Relaxed crystal structures

YFe2Ge2 (I4/mmm), relaxed in PBE:
{"group": "I4/mmm", "cell": {"a": 3.969, "c": 10.34}, "sites": [["Y", "2a", 0, 0, 0], ["Fe", "4d", 0, 0.5, 0.25], ["Ge", "4e", 0, 0, 0.3752]]}
